Relaxed structures: amorphous Ge23In6Se71

A learned potential made each cell by melting and quenching, and DFT then relaxed it at 0 K.

A cell of the glass, with its volume free (Ge23In6Se71), relaxed in r2SCAN+rVV10:
100
Lattice="14.5428 0 0 0 14.5428 0 0 0 14.5428" pbc="T T T"
Se 9.536 12.277 0.052
Ge 1.423 3.287 0.247
Ge 7.169 12.619 0.157
Se 1.707 5.656 0.307
Se 10.721 5.293 0.381
Se 4.001 8.831 0.63
Ge 12.841 4.34 1.023
Se 6.871 5.086 1.154
Se 13.382 14.051 1.37
Se 5.37 3.346 1.691
Se 10.152 9.078 1.739
Ge 6.975 1.542 1.94
Se 14.474 5.863 1.87
In 5.95 7.592 1.85
Se 6.702 11.288 2.043
Ge 9.076 11.168 2.096
Se 9.122 2.529 2.171
Se 1.67 2.194 2.35
Se 10.131 0.454 2.579
Se 1.598 11.777 2.594
Ge 14.029 1.369 2.753
Se 12.422 3.068 3.006
Ge 14.117 12.851 3.285
Se 9.657 8.001 3.775
Se 6.548 0.187 3.866
Se 7.357 8.511 3.915
Se 1.085 8.419 4.035
Se 12.753 11.066 4.111
Se 9.556 11.865 4.296
Se 3.397 14.138 4.304
Ge 8.796 14.113 4.301
Se 4.333 6.636 4.362
Ge 2.612 11.943 4.712
Se 14.185 0.153 4.802
Se 4.427 10.406 4.751
Se 7.035 3.866 5.148
Ge 3.101 8.471 5.246
Se 3.253 3.159 5.364
Ge 14.402 9.972 5.399
Se 10.779 3.582 5.736
Se 0.27 5.582 5.714
In 6.427 6.854 6.034
Ge 3.366 0.933 6.208
Se 1.155 11.64 6.533
Se 8.977 0.023 6.624
Ge 5.211 3.545 6.622
Ge 8.799 4.243 6.809
Se 14.407 3.667 7.008
Se 13.254 8.747 7.037
Se 8.801 6.596 7.058
Se 11.113 13.726 7.099
Ge 0.528 7.209 7.458
Se 7.099 9.195 7.549
Se 2.689 8.278 7.56
Se 5.989 11.322 7.631
Se 5.365 1.32 7.679
Ge 12.118 3.871 7.703
Se 10.928 11.494 7.776
Se 1.845 0.337 7.915
Se 4.977 5.429 8.055
Se 8.382 2.873 8.662
Se 11.351 5.768 8.855
Se 11.957 1.905 8.986
Ge 3.433 1.331 9.374
Se 0.481 6.103 9.544
In 6.866 4.618 9.744
Se 6.546 11.899 9.836
Se 13.661 13.251 9.834
Se 2.761 3.467 9.969
Ge 10.232 11.805 10.047
Se 8.403 13.343 10.055
In 7.388 9.013 10.245
Se 2.48 11.435 10.301
Se 13.552 9.787 10.379
Se 13.159 2.765 10.817
Se 0.478 0.197 11.031
Se 8.138 6.454 10.995
Se 9.793 9.711 11
Se 4.417 0.03 11.051
Ge 14.24 7.653 11.195
Se 4.963 8.809 11.236
In 11.665 4.847 11.312
Se 11.78 13.132 11.334
Ge 2.404 13.378 11.599
Ge 0.836 10.439 11.7
Se 6.275 3.121 11.899
Ge 3.951 3.582 12.072
Se 1.547 8.366 12.538
Se 3.907 5.827 12.67
Se 12.752 6.736 12.716
Se 5.913 11.693 12.937
In 6.541 5.822 13.043
Se 10.027 3.889 13.192
Ge 5.55 9.365 13.447
Se 2.896 1.972 13.478
Se 0.187 11.945 13.457
Se 2.357 12.738 13.885
Se 13.762 2.868 13.956
Se 7.504 8.199 14.18
Se 6.434 0.327 14.506

A cell of the glass, with its volume free (Ge23In6Se71), relaxed in r2SCAN+rVV10:
100
Lattice="14.4347 0 0 0 14.4347 0 0 0 14.4347" pbc="T T T"
Se 11.94 9.814 0.118
Se 8.857 12.508 0.193
Se 4.13 9.971 0.358
Se 3.839 3.245 0.534
Se 5.88 14.346 0.737
Se 0.596 12.114 1.022
Se 12.234 13.493 0.956
Ge 3.294 7.842 1.093
Ge 10.85 11.611 1.191
Se 9.042 7.366 1.63
Se 7.207 3.831 1.733
Ge 2.426 10.802 1.789
Se 1.499 8.689 2.37
Ge 5.142 2.907 2.486
Se 12.861 7.536 2.483
Se 4.878 6.781 2.558
Se 6.52 11.23 2.702
Se 5.288 0.541 2.895
Se 9.608 0.641 2.948
Se 1.454 1.194 2.861
Se 13.688 2.034 2.997
In 8.295 9.468 3.029
Se 10.779 4.276 3.115
Ge 0.988 13.282 3.102
Ge 10.795 6.619 3.16
Se 1.323 5.243 3.538
Se 10.449 11 3.465
In 8.35 12.854 3.523
Se 2.96 12.082 3.723
Ge 3.53 5.8 4.249
Ge 14.203 6.841 4.354
Se 4.416 3.617 4.634
Se 13.749 13.162 4.825
Ge 9.505 0.848 5.248
Ge 13.5 1.099 5.177
Se 7.786 2.537 5.436
Se 10.278 7.321 5.427
Se 7.995 8.187 5.443
Se 0.6 8.717 5.481
In 10.005 4.234 5.613
Se 12.743 5.581 5.847
Se 8.478 13.4 6.116
Se 8.33 10.395 6.267
Se 11.463 1.721 6.41
Se 3.861 6.859 6.351
Se 0.924 1.966 6.481
Se 5.155 13.685 6.477
Se 12.289 10.461 7.016
Se 3.009 12.98 7.097
Se 3.643 10.728 7.331
Se 2.203 5.511 7.464
Ge 13.794 8.707 7.505
Ge 7.598 3.095 7.815
Se 8.99 5.04 7.856
Se 12.94 6.521 7.994
Se 14.293 3.309 8.09
Se 5.383 3.209 8.461
Se 6.143 13.303 8.634
Ge 8.609 10.118 8.674
Se 10.122 8.391 9.084
Ge 11.796 11.532 9.102
Se 13.067 13.561 9.079
Se 0.939 9.094 9.21
Se 8.559 1.503 9.297
Ge 4.945 11.281 9.251
Se 9.517 12.212 9.295
Ge 1.878 6.925 9.37
Se 6.543 9.538 9.675
Se 0.105 2.135 10.141
Se 0.532 12.527 10.086
In 5.871 1.29 10.276
Se 7.342 5.614 10.337
Se 3.943 7.514 10.382
Se 3.384 0.637 10.829
Se 0.321 6.009 10.914
Se 12.392 10.124 10.915
Se 11.334 3.765 11.005
In 8.726 3.562 11.072
In 8.993 7.364 11.232
Se 3.59 11.285 11.218
Ge 1.116 3.858 11.487
Se 3.496 3.866 11.559
Se 6.738 13.484 11.767
Se 10.817 14.284 11.753
Se 13.906 11.65 11.961
Ge 4.423 13.378 12.06
Ge 3.749 6.116 12.298
Ge 11.618 1.983 12.472
Se 6.929 2.423 12.68
Se 10.923 6.535 12.878
Se 8.276 9.299 12.906
Se 13.835 1.412 13.211
Se 5.814 6.33 13.475
Se 0.206 3.565 13.673
Se 2.031 6.757 13.822
Ge 10.13 8.413 13.978
Ge 10.391 14.247 14.066
Ge 5.936 4.032 14.161
Se 10.252 2.166 14.429
Se 3.784 13.482 14.391

A cell of the glass, with its volume free (Ge23In6Se71), relaxed in r2SCAN+rVV10:
100
Lattice="14.4342 0 0 0 14.4342 0 0 0 14.4342" pbc="T T T"
Se 1.956 8.261 0.17
Se 12.083 11.769 0.236
Se 9.316 9.625 0.283
Se 1.351 12.85 0.396
Se 11.972 0.979 0.47
Se 14.396 11.016 0.542
Ge 5.82 5.373 0.575
Se 0.817 2.322 0.74
Se 5.857 11.682 0.653
Se 7.169 3.471 1.023
Ge 7.932 7.907 1.079
In 3.343 2.556 1.324
Ge 11.2 6.049 1.306
Se 12.751 7.86 1.498
Ge 7.21 13.402 1.477
Se 9.442 12.788 2.132
Se 11.969 3.924 2.158
Se 1.394 5.406 2.345
Se 6.029 8.59 2.316
Se 12.612 0.154 2.507
Se 9.361 10.521 2.512
Ge 0.448 0.927 2.572
Se 9.224 6.475 2.56
Se 2.002 13.55 2.631
Se 5.313 6.329 2.707
Se 6.286 0.627 2.936
Se 4.605 3.357 3.412
Ge 13.964 4.358 3.353
Se 1.568 8.937 4.159
Ge 1.316 6.585 4.429
Se 0.303 2.362 4.586
Se 8.73 3.386 4.596
Se 5.693 11.694 4.723
Ge 5.364 14.041 4.88
Se 12.13 9.407 4.983
Se 13.58 5.888 5.112
Se 3.068 0.057 5.304
Se 9.734 1.385 5.271
In 2.998 2.776 5.355
Se 8.417 8.995 5.353
Se 3.036 5.705 5.765
Ge 14.399 9.362 5.813
Se 11.179 13.123 5.855
Se 6.65 5.597 6.049
Ge 8.766 4.657 6.616
Ge 6.941 7.823 6.71
Ge 12.179 11.156 6.652
Se 0.112 11.525 6.7
Se 4.781 8.722 6.803
Se 6.043 0.635 6.912
Ge 5.427 11.007 6.99
In 10.202 8.358 7.104
Ge 8.336 1.132 7.2
Se 10.742 5.825 7.241
Se 14.235 7.818 7.635
Se 12.374 1.815 7.883
Se 4.001 3.167 7.851
Se 3.531 11.976 8
Ge 11.297 14.148 8.026
Se 7.442 11.508 8.144
Se 8.475 3.166 8.413
In 2.672 5.695 8.428
Se 1.478 0.425 8.604
Se 1.867 8.363 8.616
Se 11.201 10.252 8.584
Se 0.502 4.33 8.876
Se 7.847 7.643 8.95
Se 9.157 14.181 8.963
Ge 2.107 2.639 9.152
Ge 13.76 0.736 9.491
Se 12.702 13.048 9.601
Ge 7.384 9.832 9.791
Ge 4.119 11.898 10.302
Se 11.383 4.186 10.393
Se 4.514 5.933 10.367
Se 12.394 7.597 10.75
Se 5.294 13.792 10.946
In 1.547 9.244 11.166
Se 5.411 9.99 11.165
Se 2.756 2.311 11.419
Se 9.162 9.831 11.351
Se 2.032 11.771 11.404
Se 13.752 1.775 11.654
Se 11.448 2.21 11.66
Se 6.557 3.067 11.713
Ge 4.371 4 11.718
Se 9.104 12.073 11.995
Ge 12.132 5.648 12.095
Se 13.474 9.05 12.302
Se 2.914 7.553 12.552
In 6.608 12.346 12.673
Se 14.213 5.276 13.18
Se 12.432 13.581 13.344
Se 10.313 5.657 13.594
Se 6.93 6.887 13.597
Ge 6.359 1.95 13.815
Se 8.05 0.271 13.98
Se 3.742 4.737 13.995
Se 4.341 0.831 14.132
Ge 14.229 7.444 14.121

A cell of the glass, with its volume free (Ge23In6Se71), relaxed in r2SCAN+rVV10:
100
Lattice="14.5459 0 0 0 14.5459 0 0 0 14.5459" pbc="T T T"
Se 11.557 5.916 0.216
Se 12.987 9.052 0.182
Se 5.539 5.754 0.284
Se 6.72 12.02 0.814
Se 14.165 12.734 0.949
Se 3.347 0.346 1.104
Se 10.736 1.046 1.284
Se 9.372 8.504 1.52
Se 0.419 4.433 1.622
Se 0.681 6.731 1.728
Ge 13.237 10.662 1.924
Se 4.919 8.422 2.032
Se 6.866 1.361 2.075
In 7.256 9.849 2.174
Se 11.001 5.106 2.375
In 12.208 13.685 2.457
In 1.497 13.91 2.528
Ge 6.744 13.539 2.614
Se 11.131 11.393 2.728
Ge 8.993 1.083 3.065
Ge 9.38 6.779 3.101
Se 13.412 7.498 3.128
Se 7.55 5.313 3.164
Se 3.539 9.913 3.273
Se 0.057 1.415 3.388
Se 14.504 9.518 3.621
Se 3.86 4.529 3.97
In 5.496 6.647 3.975
Se 8.719 13.465 3.957
Se 4.869 13.453 4.05
Se 10.087 2.636 4.397
Se 1.615 12.21 4.496
Se 7.22 10.295 4.725
Ge 5.039 11.148 4.678
Se 13.121 0.218 4.782
Se 9.92 7.974 5.1
Se 5.628 2.128 5.376
Se 0.897 6.172 5.642
In 8.075 3.091 6.031
Ge 3.187 5.623 5.961
Ge 0.106 13.177 5.984
Se 4.62 7.453 6.268
Se 11.47 4.732 6.458
Se 10.107 11.783 6.554
Se 13.955 2.848 6.704
Se 13.456 11.303 6.721
Ge 9.732 6.327 6.808
Se 7.616 5.36 7.147
Se 4.8 10.993 7.057
Se 8.79 0.976 7.352
Se 4.927 1.344 7.436
Ge 0.677 4.701 7.476
Se 2.56 10.796 7.678
Se 1.309 14.259 7.719
Se 8.254 12.288 7.898
Se 2.953 4.296 7.967
Ge 11.823 12.378 8.06
Se 11.916 0.225 8.417
Ge 14.119 1.177 8.402
Ge 11.943 5.338 8.704
Ge 6.976 1.083 8.768
Se 10.515 7.209 8.888
Se 14.166 6.012 9.141
Se 7.547 8.889 9.357
Ge 8.855 10.864 9.719
Se 3.217 11.596 9.925
Se 14.371 9.762 9.985
Se 11.248 11.074 9.973
Se 6.716 13.671 10.07
Se 7.459 2.947 10.165
Se 11.261 3.602 10.202
Se 2.779 7.567 10.203
Se 0.459 2.257 10.338
Se 3.407 1.131 10.465
Ge 2.026 9.734 10.841
Se 5.843 5.665 10.959
Ge 13.255 3.45 11.439
Se 14.056 13.378 11.515
Ge 5.01 14.405 11.563
Ge 7.366 8.986 11.726
Ge 4.294 7.159 11.951
Ge 14.124 11.075 11.986
Se 8.266 11.172 12.022
Se 9.78 0.568 12.194
In 1.838 14.34 12.205
Ge 7.802 1.993 12.288
Se 14.172 5.478 12.31
Se 3.85 12.605 12.567
Se 5.234 9.194 12.725
Se 8.705 7.34 12.768
Ge 7.105 5.595 12.965
Se 1.499 10.183 13.129
Se 12.091 10.491 13.137
Se 6.015 0.976 13.412
Se 12.891 2.321 13.501
Se 8.627 3.846 13.516
Se 3.429 5.9 13.769
Se 9.681 14.062 14.231
Se 1.643 1.34 14.316
Ge 13.42 4.501 14.346

A cell of the glass, with its volume free (Ge23In6Se71), relaxed in r2SCAN+rVV10:
100
Lattice="14.5303 0 0 0 14.5303 0 0 0 14.5303" pbc="T T T"
Ge 1.638 13.35 0.023
Ge 1.652 5.725 0.052
Se 10.844 7.937 0.148
Ge 9.355 13.459 0.379
Se 13.995 14.211 0.364
Ge 13.151 7.626 0.697
Ge 8.4 10.605 0.71
Se 13.73 9.939 0.767
Se 10.596 11.5 0.896
In 8.358 2.62 1.019
Se 7.178 12.639 0.996
Ge 3.128 7.38 1.121
Ge 1.522 9.923 1.178
Se 1.466 3.567 1.301
In 13.355 3.979 1.565
Se 10.084 0.712 1.719
Se 5.116 6.311 1.813
Se 2.061 12.072 1.962
Ge 10.004 7.978 2.354
Se 7.89 9.021 2.373
Se 13.488 6.354 2.631
Se 5.021 0.31 2.915
Se 2.101 8.477 2.953
Se 7.583 3.214 3.44
Se 9.489 5.899 3.37
Se 12.785 13.194 3.371
Se 1.409 1.009 3.491
Se 12.261 2.6 3.637
Ge 1.8 3.364 3.804
Ge 13.681 0.651 4.136
Ge 6.913 1.104 4.097
Se 11.461 8.805 4.12
Se 8.805 13.938 4.06
Se 4.123 3.527 4.216
Se 4.539 13.036 4.328
Se 9.899 10.855 5.067
Se 0.769 4.847 5.243
Se 4.563 7.439 5.185
Ge 10.132 7.117 5.33
Se 10.083 0.534 5.667
Se 1.412 12.171 5.664
Se 7.928 12.235 5.746
In 12.9 3.996 5.839
In 12.097 12.27 5.767
Ge 4.494 5.161 5.933
Se 2.736 8.35 6.332
Se 6.453 1.188 6.41
Ge 4.613 14.232 6.386
Se 13.6 0.631 6.5
Se 6.779 4.731 6.451
Se 8.384 8.322 6.47
Se 14.196 10.891 6.623
Se 11.393 5.912 6.836
Se 2.856 1.162 6.969
Ge 1.129 14.055 7.066
Ge 7.295 6.648 7.762
In 8.922 13.589 7.785
Se 4.938 12.464 7.944
Se 3.323 4.999 7.982
Se 11.657 9.188 8.068
Ge 3.507 7.345 8.339
Se 12.707 3.469 8.412
Se 11.453 13.053 8.365
Se 0.389 2.908 8.857
Se 5.698 8.058 8.92
Se 0.164 6.644 9.163
Se 0.724 13.359 9.282
Se 8.499 11.03 9.395
Ge 10.887 10.982 9.421
Se 8.463 5.464 9.478
Se 7.686 0.461 9.59
Ge 5.672 13.821 9.738
Ge 12.929 8.122 9.795
Se 2.004 7.804 10.137
Ge 0.126 0.953 10.199
Se 4.055 0.812 10.595
Se 9.336 7.203 10.816
Se 11.575 6.601 11.061
Se 13.856 9.905 11.066
Se 12.561 0.574 11.219
Se 5.483 12.185 11.517
Se 11.743 10.761 11.641
In 8.208 11.829 11.912
Se 1.344 1.68 12.116
Se 7.219 3.187 12.122
Ge 3.746 13.742 12.307
Se 9.507 3.42 12.384
Se 1.875 12.274 12.437
Se 2.744 5.128 12.571
Se 9.51 13.917 12.606
Ge 13.77 1.291 13.154
Se 7.92 9.609 13.173
Se 14.21 6.463 13.457
Se 4.349 3.802 13.696
Se 6.701 1.586 13.823
Se 12.371 3.002 13.925
Se 3.033 9.133 14.029
Se 5.915 5.448 14.283
Se 3.602 0.201 14.439
Se 9.548 4.629 14.433

A cell of the glass, with its volume free (Ge23In6Se71), relaxed in r2SCAN+rVV10:
100
Lattice="14.4764 0 0 0 14.4764 0 0 0 14.4764" pbc="T T T"
Se 3.264 9.685 0.155
Ge 9.166 11.369 0.159
Se 12.486 13.394 0.23
Se 9.817 6.8 0.325
Se 1.701 14.188 0.418
Se 12.991 8.58 0.54
Ge 0.173 12.463 0.613
Se 6.88 10.993 0.687
Se 6.244 4.075 0.911
Se 11.915 2.552 1.521
Ge 10.905 8.486 1.635
Se 0.856 4.182 1.832
Se 10.357 10.748 2.088
Ge 12.236 0.296 2.209
Se 7.463 0.693 2.213
Se 3.858 12.76 2.405
Se 3.649 1.748 2.506
Se 0.126 11.078 2.505
Se 4.316 5.663 2.553
Ge 5.937 2.408 2.691
Ge 13.7 2.906 3.064
Ge 2.822 3.862 3.143
Se 8.026 5.822 3.271
Se 3.331 8.992 3.359
Ge 2.387 11.14 3.354
Se 10.522 13.594 3.365
Se 0.339 7.053 3.507
Se 14.18 0.616 3.555
Se 11.124 7.736 3.882
Ge 8.886 0.742 4.131
Se 7.585 9.681 4.145
Se 5.435 12.4 4.136
Ge 5.923 5.42 4.353
Ge 8.804 7.728 4.366
Se 10.11 2.543 4.883
Se 14.156 8.837 4.938
Se 6.091 3.147 4.95
Se 13.023 4.028 5.039
In 5.225 9.063 5.167
Ge 0.445 5.433 5.263
Se 2.38 4.045 5.442
Se 1.822 12.03 5.481
Se 7.802 14.266 5.968
Se 9.894 11.165 6.143
Ge 4.085 12.255 6.129
Se 5.479 6.667 6.26
Se 1.31 8.642 6.578
Se 8.982 7.181 6.861
Se 12.946 13.374 6.908
Se 11.255 6.415 7
In 9.461 1.385 7.28
Se 0.427 6.581 7.388
Se 4.857 10.432 7.352
Se 4.41 14.213 7.482
Ge 9.797 9.37 7.688
Se 8.284 3.733 7.842
Se 11.994 2.214 7.922
Ge 10.857 12.517 7.868
Se 12.043 8.749 8.215
Se 1.057 1.496 8.321
In 10.774 4.385 8.742
Ge 2.455 14.059 8.779
Se 2.79 2.945 9.006
Se 1.465 11.872 8.976
Ge 13.715 12.625 8.982
Se 8.287 10.455 9.126
Se 9.709 13.956 9.244
Se 13.502 4.682 9.53
Se 12.011 10.958 9.521
Se 6.54 7.129 9.786
In 7.503 3.608 10.323
In 12.902 2.156 10.423
Se 6.777 1.119 10.696
Se 5.505 5.239 10.737
Se 13.076 13.9 10.916
Se 0.88 7.842 11.059
Se 3.162 14.285 11.092
Ge 2.69 2.22 11.28
Se 9.924 4.379 11.343
Ge 13.598 6.241 11.272
Se 11.67 7.655 11.363
Ge 8.087 9.958 11.455
Se 6.353 11.643 11.467
Se 10.73 2.226 11.931
Se 7.615 7.693 11.851
Se 0.531 2.364 12.255
Se 2.648 6.849 12.253
In 0.791 14.094 12.431
Se 10.065 10.224 12.747
Se 2.67 10.807 12.709
Ge 6.017 1.703 12.806
Se 4.087 3.181 12.913
Se 0.323 11.27 12.934
Se 13.358 5.165 13.382
Ge 6.792 12.721 13.545
Ge 11.877 7.007 13.634
Se 9 13.594 13.786
Se 7.72 2.887 13.938
Se 5.127 14.326 14.007
Se 2.207 7.517 14.42
